Relaxed structures: Zn0.5625Cd0.4375Se/In0.8125Ga0.1875As0.375P0.625 on InP(110)

Each layer is strained to the substrate's lattice, and an alloy is one quasirandom cell.

A superlattice of the two layers (As12Cd14Ga6In26P20Se32Zn18), relaxed in r2SCAN:
128
Lattice="8.3226 0 0 0 11.77 0 0 0 33.0402" pbc="T T T"
Zn 4.183 0.044 0.938
Zn 8.298 0.02 0.949
Se 6.355 4.381 0.89
Cd 4.179 5.928 0.921
Zn 8.293 5.97 0.889
Se 6.248 10.305 0.963
Se 1.957 4.443 1.099
Se 2.076 10.4 1.091
Zn 6.3 8.812 2.95
Se 4.036 1.476 2.953
Cd 6.291 2.846 3.041
Zn 1.997 2.87 3.012
Se 8.313 7.343 2.985
Se 4.156 7.575 2.998
Zn 2.013 8.811 3.018
Se 0.102 1.302 3.07
Se 6.346 10.256 4.918
Se 1.952 4.37 4.955
Zn 0.031 5.928 5.027
Cd 4.099 5.908 5.027
Cd 4.097 11.635 5.041
Se 6.342 4.519 5.067
Se 1.942 10.117 5.104
Zn 0.03 11.64 5.064
Se 8.318 1.182 7.132
Cd 2.022 2.867 7.129
Cd 6.299 2.873 7.131
Se 0.111 7.234 7.144
Se 4.039 7.455 7.145
Cd 6.301 8.808 7.13
Se 4.161 1.327 7.232
Zn 2.008 8.797 7.186
Se 6.348 4.506 9.19
Zn 0.027 5.907 9.227
Se 2.062 10.237 9.2
Zn 0.028 11.647 9.21
Zn 4.121 11.662 9.217
Se 1.949 4.378 9.287
Cd 4.111 5.892 9.253
Se 6.245 10.353 9.283
Se 4.032 1.444 11.131
Se 0.112 1.291 11.224
Zn 2.007 2.85 11.2
Cd 6.288 2.832 11.223
Se 0.007 7.368 11.23
Zn 2.033 8.814 11.226
Zn 6.313 8.829 11.207
Se 4.172 7.59 11.262
Se 1.959 4.365 13.127
Zn 0.034 5.887 13.239
Se 6.353 10.243 13.19
Zn 0.04 11.625 13.222
Cd 4.105 11.631 13.246
Se 6.348 4.495 13.269
Cd 4.111 5.874 13.254
Se 1.954 10.103 13.327
Se 0.009 1.281 15.228
Se 4.159 1.454 15.363
Cd 2.009 3.018 15.402
Cd 6.323 2.999 15.448
Se 0.13 7.188 15.4
Se 4.035 7.413 15.396
Cd 6.318 8.768 15.386
Zn 2.005 8.822 15.464
P 2.069 10.181 17.369
As 1.984 4.527 17.506
As 6.348 4.587 17.49
As 6.239 10.252 17.497
In 0.058 11.684 17.496
In 4.089 11.687 17.507
Ga 0.029 5.96 17.62
In 4.144 5.972 17.606
As 0.023 1.467 19.585
As 4.149 1.48 19.593
In 6.258 3.01 19.564
P 0.018 7.351 19.552
In 2.069 8.887 19.57
In 2.075 3.064 19.661
P 4.154 7.431 19.664
In 6.265 8.834 19.674
P 2.09 4.514 21.734
In 0.006 5.954 21.724
In 4.17 5.96 21.739
P 2.081 10.341 21.686
As 6.247 4.371 21.792
P 6.267 10.212 21.831
In 4.216 11.762 21.764
In 8.292 11.763 21.75
P 8.245 1.581 23.746
P 4.26 7.515 23.746
In 2.07 8.851 23.748
P 4.261 1.608 23.762
Ga 6.271 2.938 23.78
In 2.075 2.988 23.752
P 8.24 7.428 23.832
Ga 6.266 8.806 23.75
As 6.345 4.485 25.716
As 6.249 10.233 25.747
In 0.018 0.03 25.765
In 4.157 0.034 25.765
As 1.985 4.6 25.817
In 4.201 6.005 25.785
Ga 8.291 6.02 25.778
P 2.087 10.337 25.798
P 0.005 7.297 27.811
As 0.019 1.465 27.939
As 4.154 1.498 27.921
In 6.266 3.01 27.877
P 4.157 7.381 27.917
In 2.064 8.85 27.878
In 6.263 8.796 27.946
In 2.067 3.081 27.962
In 0.004 5.958 30.019
In 4.168 5.961 30.03
P 2.079 10.331 29.976
As 6.247 4.365 30.101
P 2.087 4.497 30.075
P 6.264 10.219 30.078
In 4.206 11.753 30.068
In 8.298 11.753 30.089
Ga 6.265 2.81 32.005
In 2.077 2.857 32.016
P 4.267 7.522 32.02
In 2.075 8.815 31.998
Ga 6.263 8.804 31.975
P 4.263 1.493 32.132
P 8.239 1.475 32.148
P 8.234 7.447 32.1
